Relaxed structures: Fd-3m Bi2Ir2O7(100) on I222 Ag2BaSnSe4(001)

1 cell of Bi2Ir2O7(100) on 1 of Ag2BaSnSe4(001), with [01-1] along [100]; the film is strained by +2.6% and −2.1% in the plane and −0.1% along its normal. The learned potential PET-MAD placed the film on the substrate, for up to three pairs of terminations. DFT then relaxed up to 6 Å on each side of the interface, with the rest of the substrate held and the rest of the film rigid, and the same atoms of each slab alone.

The interface (12 Ag, 6 Ba, 10 Bi, 10 Ir, 35 O, 24 Se and 6 Sn atoms), relaxed in r2SCAN+rVV10:
103
Lattice="7.139 0 0 0 7.4785 0 0 0 51.2" pbc="T T F"
Se 5.136 1.505 6.758
Se 1.985 5.999 6.755
Ag 7.13 0.016 6.907
Sn 3.562 0.009 8.081
Ba 7.136 3.743 8.368
Se 2.142 1.494 9.635
Se 4.992 6.001 9.625
Ag 0.001 0.003 9.831
Ag 3.571 3.747 10.87
Se 5.676 2.244 10.965
Se 1.458 5.241 10.964
Ba 3.57 0 12.397
Sn 0 3.739 12.397
Se 1.465 2.261 13.85
Ag 3.57 3.739 13.889
Se 5.674 5.218 13.85
Ag 0 0 15.08
Se 5.034 1.479 15.119
Se 2.105 6 15.119
Sn 3.57 0 16.572
Ba 0 3.739 16.572
Se 2.105 1.479 18.025
Se 5.034 6 18.025
Ag 0 0 18.064
Se 5.674 2.261 19.294
Ag 3.57 3.739 19.255
Se 1.465 5.218 19.294
Ba 3.57 0 20.747
Sn 0 3.739 20.747
Se 1.465 2.261 22.2
Ag 3.57 3.739 22.239
Se 5.674 5.218 22.2
Ag 0 0 23.43
Se 5.034 1.479 23.469
Se 2.105 6 23.469
Sn 3.57 0 24.921
Ba 0 3.739 24.921
Ag 7.127 0.034 26.377
Se 2.111 1.464 26.401
Se 5.043 6.024 26.389
Ag 3.465 3.784 27.337
Se 5.579 2.327 27.394
Se 1.514 5.367 27.746
Sn 7.05 3.772 28.894
Ba 3.83 0.188 29.311
Se 0.838 1.889 30.318
Se 5.675 4.689 30.804
Ag 2.845 2.498 31.715
O 3.079 0.063 31.83
Ir 6.113 2.577 31.906
Bi 2.425 5.453 31.951
O 6.101 0.634 32.626
O 4.561 2.749 33.133
O 4.349 5.618 33.145
O 0.62 5.747 33.154
O 0.355 2.662 33.268
O 2.462 4.073 33.71
Bi 4.301 0.295 33.783
Bi 0.684 0.422 34.075
Ir 0.682 4.182 34.483
Ir 4.232 4.169 34.507
O 6.036 4.192 35.291
O 6.12 0.339 35.37
O 0.945 2.625 35.72
O 3.971 2.647 35.736
O 1.011 5.677 35.705
O 3.954 5.66 35.74
O 2.422 0.413 36.228
Bi 6.025 2.27 36.862
Bi 6.03 6.06 36.89
Ir 2.467 2.26 36.964
Ir 2.469 6.048 36.967
O 2.469 4.15 37.738
O 0.998 1.943 38.238
O 3.934 1.956 38.24
O 6.034 4.151 38.154
O 0.995 6.344 38.227
O 3.939 6.347 38.228
O 6.038 0.409 38.643
Ir 0.715 0.405 39.481
Ir 4.252 0.409 39.482
Bi 0.749 4.153 39.51
Bi 4.238 4.144 39.586
O 2.484 0.413 40.317
O 0.41 1.949 40.733
O 4.626 1.964 40.683
O 0.41 6.338 40.728
O 4.626 6.328 40.682
O 2.422 4.144 41.003
O 6.028 4.144 41.25
Ir 6.078 2.249 41.984
Ir 6.079 6.038 41.982
Bi 2.382 2.239 42.346
Bi 2.391 6.046 42.353
O 6.133 0.403 42.665
O 0.387 2.412 43.367
O 4.742 2.483 43.392
O 4.744 5.802 43.393
O 0.388 5.878 43.364
O 2.228 0.404 43.751
O 2.688 4.151 43.782
Ir 4.516 4.142 44.167
Bi 0.253 0.405 44.41

The slab of I222 Ag2BaSnSe4(001) alone (12 Ag, 6 Ba, 24 Se and 6 Sn atoms), relaxed in r2SCAN+rVV10:
48
Lattice="7.139 0 0 0 7.4785 0 0 0 38.4" pbc="T T F"
Se 5.136 1.505 7.301
Se 1.985 5.999 7.298
Ag 7.13 0.016 7.45
Sn 3.562 0.009 8.624
Ba 7.136 3.743 8.911
Se 2.142 1.494 10.178
Se 4.992 6.001 10.168
Ag 0.001 0.003 10.374
Ag 3.571 3.747 11.414
Se 5.676 2.244 11.508
Se 1.458 5.241 11.507
Ba 3.57 0 12.941
Sn 0 3.739 12.941
Se 1.465 2.261 14.393
Ag 3.57 3.739 14.432
Se 5.674 5.218 14.393
Ag 0 0 15.623
Se 5.034 1.479 15.663
Se 2.105 6 15.663
Sn 3.57 0 17.115
Ba 0 3.739 17.115
Ag 0 0 18.607
Se 2.105 1.479 18.568
Se 5.034 6 18.568
Se 5.674 2.261 19.837
Ag 3.57 3.739 19.798
Se 1.465 5.218 19.837
Ba 3.57 0 21.29
Sn 0 3.739 21.29
Se 1.465 2.261 22.743
Se 5.674 5.218 22.743
Ag 3.57 3.739 22.782
Ag 0 0 23.973
Se 5.034 1.479 24.012
Se 2.105 6 24.012
Sn 3.57 0 25.465
Ba 0 3.739 25.465
Se 2.112 1.495 26.89
Se 5.028 5.984 26.889
Ag 7.135 0.006 27.02
Ag 3.567 3.738 27.991
Se 5.708 2.256 28.257
Se 1.43 5.224 28.254
Ba 3.569 7.477 29.515
Sn 0.002 3.74 29.787
Ag 3.571 3.739 30.915
Se 1.579 2.248 31.102
Se 5.563 5.231 31.101

The strained slab of Fd-3m Bi2Ir2O7(100) alone (10 Bi, 10 Ir and 35 O atoms), relaxed in r2SCAN+rVV10:
55
Lattice="7.139 0 0 0 7.4785 0 0 0 25.6" pbc="T T F"
Bi 2.497 5.619 6.597
Ir 6.071 2.587 6.986
O 2.495 0.138 7.215
O 6.071 0.723 7.236
O 0.577 2.874 7.662
O 4.424 2.879 7.655
O 0.541 5.753 7.732
O 4.454 5.756 7.729
O 2.499 4.321 8.311
Bi 0.752 0.282 8.707
Bi 4.244 0.286 8.704
Ir 0.737 4.256 9.088
Ir 4.263 4.257 9.084
O 6.069 4.202 9.9
O 6.064 0.38 10.12
O 1.006 2.719 10.321
O 3.995 2.716 10.314
O 1.005 5.773 10.287
O 3.997 5.777 10.283
O 2.507 0.455 10.75
Bi 6.062 2.324 11.455
Ir 2.503 2.317 11.553
Ir 2.503 6.085 11.552
Bi 6.058 6.128 11.567
O 2.502 4.181 12.343
O 1.032 1.973 12.842
O 3.968 1.987 12.845
O 6.068 4.182 12.758
O 1.029 6.374 12.832
O 3.973 6.377 12.833
O 6.072 0.44 13.248
Ir 0.749 0.436 14.085
Ir 4.285 0.439 14.087
Bi 0.783 4.183 14.114
Bi 4.271 4.174 14.19
O 2.518 0.444 14.921
O 0.444 1.979 15.338
O 4.66 1.995 15.288
O 0.444 6.369 15.333
O 4.66 6.359 15.286
O 2.456 4.174 15.608
O 6.062 4.175 15.854
Ir 6.112 2.28 16.588
Ir 6.113 6.069 16.587
Bi 2.416 2.27 16.951
Bi 2.425 6.076 16.957
O 6.167 0.433 17.269
O 0.421 2.443 17.972
O 4.776 2.514 17.997
O 4.778 5.833 17.997
O 0.422 5.909 17.969
O 2.262 0.434 18.356
O 2.722 4.182 18.386
Ir 4.55 4.172 18.771
Bi 0.287 0.436 19.014
